Relaxed crystal structures

PrMn2Si2 (I4/mmm), relaxed in PBE:
{"group": "I4/mmm", "cell": {"a": 3.981, "c": 10.572}, "sites": [["Pr", "2a", 0, 0, 0], ["Mn", "4d", 0, 0.5, 0.25], ["Si", "4e", 0, 0, 0.3744]]}

PrRe4Si2 (Cmmm), relaxed in PBE:
{"group": "Cmmm", "cell": {"a": 4.159, "b": 14.144, "c": 4.12}, "sites": [["Pr", "2a", 0, 0, 0], ["Re", "4i", 0, 0.3039, 0], ["Re", "4j", 0, 0.1898, 0.5], ["Si", "4j", 0, 0.4107, 0.5]]}

PrRe4Si2 (Pnnm), relaxed in PBE:
{"group": "Pnnm", "cell": {"a": 7.262, "b": 7.741, "c": 4.153}, "sites": [["Pr", "2b", 0, 0, 0.5], ["Re", "4g", 0.077, 0.341, 0], ["Re", "4g", 0.3463, 0.1041, 0], ["Si", "4g", 0.7749, 0.1959, 0]]}

PrOsSi3 (I4mm), relaxed in PBE:
{"group": "I4mm", "cell": {"a": 4.275, "c": 9.984}, "sites": [["Pr", "2a", 0, 0, 0], ["Os", "2a", 0, 0, 0.6564], ["Si", "2a", 0, 0, 0.4202], ["Si", "4b", 0, 0.5, 0.2618]]}

PrIrSi3 (I4mm), relaxed in PBE:
{"group": "I4mm", "cell": {"a": 4.282, "c": 9.861}, "sites": [["Pr", "2a", 0, 0, 0], ["Ir", "2a", 0, 0, 0.6551], ["Si", "2a", 0, 0, 0.4136], ["Si", "4b", 0, 0.5, 0.2633]]}

PrRe2Si2 (Imma), relaxed in PBE:
{"group": "Imma", "cell": {"a": 4.137, "b": 4.21, "c": 21.07}, "sites": [["Pr", "4e", 0, 0.25, 0.1642], ["Re", "4e", 0, 0.25, 0.964], ["Re", "4e", 0, 0.25, 0.461], ["Si", "4e", 0, 0.25, 0.6047], ["Si", "4e", 0, 0.25, 0.7214]]}

PrOs4Si2 (Cmmm), relaxed in PBE:
{"group": "Cmmm", "cell": {"a": 4.015, "b": 14.349, "c": 3.997}, "sites": [["Pr", "2a", 0, 0, 0], ["Os", "4i", 0, 0.3089, 0], ["Os", "4j", 0, 0.1883, 0.5], ["Si", "4j", 0, 0.4137, 0.5]]}

PrFe4Si2 (Cmmm), relaxed in PBE:
{"group": "Cmmm", "cell": {"a": 3.983, "b": 13.059, "c": 3.958}, "sites": [["Pr", "2a", 0, 0, 0], ["Fe", "4i", 0, 0.3015, 0], ["Fe", "4j", 0, 0.197, 0.5], ["Si", "4j", 0, 0.4005, 0.5]]}

PrOs4Si2 (P42/mnm), relaxed in PBE:
{"group": "P4_2/mnm", "cell": {"a": 7.61, "c": 3.929}, "sites": [["Pr", "2a", 0, 0, 0], ["Os", "8i", 0.1577, 0.5802, 0], ["Si", "4f", 0.2824, 0.2824, 0]]}

Pr2Si4N7 (F-43m), relaxed in PBE:
{"group": "F-43m", "cell": {"a": 8.716}, "sites": [["Pr", "4b", 0.5, 0.5, 0.5], ["Pr", "4d", 0.75, 0.75, 0.75], ["Si", "16e", 0.1326, 0.1326, 0.1326], ["N", "4a", 0, 0, 0], ["N", "24g", 0.0231, 0.25, 0.25]]}
